Relaxed point defects in ZnOH (Cmc21)

Each is one defect in a periodic cell, named by the atoms that it adds and removes. Nearby atoms may have rearranged, and its site needn't be the most stable one. Unless it was free, the lattice is the bulk crystal's, which may come from another functional.

One Zn vacancy (H40O40Zn39), relaxed in r2SCAN:
119
Lattice="0 0 10.5321 -8.0008 -7.5606 0 0 -15.1211 10.5321" pbc="T T T"
O -4.655 -6.498 2.044
H -2.893 -3.986 1.994
O -1.623 -1.674 1.971
H -1.744 -2.598 2.266
Zn -2.935 -5.446 2.527
Zn -4.764 -8.3 2.734
Zn 0 -0.779 2.739
H -6.401 -10.998 4.632
O -3.165 -5.703 4.56
H -1.599 -3.437 4.632
O -4.794 -8.407 4.674
O 0 -5.747 4.705
O 0 -0.842 4.68
H -3.147 -4.771 4.847
H 0 -4.782 4.769
Zn -3.206 -9.563 5.148
Zn -6.398 -9.538 5.151
Zn -1.602 -1.978 5.151
Zn -4.768 -6.596 5.356
Zn -1.571 -6.627 5.356
O -6.402 -9.255 7.219
O -3.209 -9.278 7.217
O 0 -9.283 7.216
O -1.598 -1.695 7.219
O -6.388 -14.117 7.314
H -4.801 -11.487 7.348
H -1.609 -11.484 7.334
O -1.613 -6.556 7.314
O -4.792 -6.529 7.303
H -3.2 -3.926 7.348
H 0 -3.899 7.35
H -6.417 -10.187 7.512
H -3.22 -10.207 7.514
H 0 -10.211 7.518
H -1.584 -2.626 7.512
Zn 0 -5.406 7.711
Zn -4.822 -12.969 7.796
Zn -3.179 -5.409 7.796
Zn -6.399 -15.924 7.983
Zn -1.602 -8.364 7.983
Zn -4.797 -8.339 7.984
Zn 0 -0.768 7.987
O 0 -5.679 9.783
O -6.407 -16.012 9.93
O -3.207 -15.973 9.935
O -4.847 -13.263 9.873
O -1.623 -13.26 9.871
H 0 -11.067 9.93
O -1.594 -8.451 9.93
O -4.794 -8.413 9.935
O -3.153 -5.703 9.873
O 0 -0.836 9.937
H -4.761 -18.606 10.001
H -6.449 -11.016 10.015
H -3.24 -11.045 10.001
H -1.552 -3.456 10.015
H 0 -4.748 10.068
H -6.373 -19.89 10.163
H -4.859 -12.336 10.176
H -1.628 -12.329 10.163
H -3.142 -4.776 10.176
Zn -4.801 -17.116 10.423
Zn -3.2 -9.556 10.423
Zn 0 -9.596 10.415
Zn -6.399 -9.523 10.421
Zn -1.602 -1.962 10.421
Zn -6.46 -14.191 10.591
Zn -3.238 -14.165 10.632
Zn 0 -14.15 10.632
Zn -4.763 -6.604 10.632
Zn -1.541 -6.631 10.591
O -4.828 -16.805 12.497
O -6.747 -14.139 12.527
H -5.108 -11.546 12.526
O 0 -9.361 12.481
O -6.378 -9.234 12.503
O -3.173 -9.244 12.497
O -1.254 -6.578 12.527
H -6.332 -19.081 12.556
O -3.346 -14.058 12.576
O 0 -14.085 12.582
H -1.668 -11.521 12.556
H 0 -6.442 12.624
H -4.869 -17.728 12.805
H 0 -10.286 12.786
H -6.257 -10.158 12.798
H -3.132 -10.168 12.805
Zn -6.335 -20.551 13.056
Zn -5.066 -13.006 13.059
Zn -1.665 -12.99 13.056
Zn -6.458 -15.919 13.259
Zn -3.237 -15.861 13.266
Zn -1.543 -8.358 13.259
O -6.383 -20.817 15.116
O -4.836 -13.264 15.092
O -1.618 -13.256 15.116
H -4.768 -18.595 15.189
O -6.396 -16.008 15.199
O -3.207 -15.968 15.206
H -3.233 -11.034 15.189
H 0 -11.049 15.209
O -1.605 -8.448 15.199
H -6.383 -19.884 15.401
H -4.854 -12.332 15.379
H -1.618 -12.323 15.401
Zn -4.795 -17.124 15.68
Zn 0 -9.573 15.687
Zn -6.43 -14.188 15.888
Zn -3.233 -14.157 15.888
Zn 0 -14.152 15.888
O -4.792 -16.839 17.749
O -3.208 -14.089 17.835
O 0 -14.079 17.836
H -6.392 -19.045 17.866
H -4.781 -17.768 18.046
Zn -6.391 -20.523 18.326
Zn -1.61 -12.963 18.326
Zn -3.204 -15.899 18.517
O -6.378 -20.821 20.403
